Relaxed crystal structures

FeRu (Pm-3m), no spin, relaxed in r2SCAN:
{"group": "Pm-3m", "cell": {"a": 2.887}, "sites": [["Fe", "1a", 0, 0, 0], ["Ru", "1b", 0.5, 0.5, 0.5]]}

FePd (P21/m), relaxed in r2SCAN:
{"group": "P2_1/m", "cell": {"a": 5.096, "b": 4.216, "c": 5.261, "beta": 101.8}, "sites": [["Fe", "2e", 0.1039, 0.25, 0.43], ["Fe", "2e", 0.642, 0.25, 0.1956], ["Pd", "2e", 0.1542, 0.25, 0.9423], ["Pd", "2e", 0.6122, 0.25, 0.6795]]}
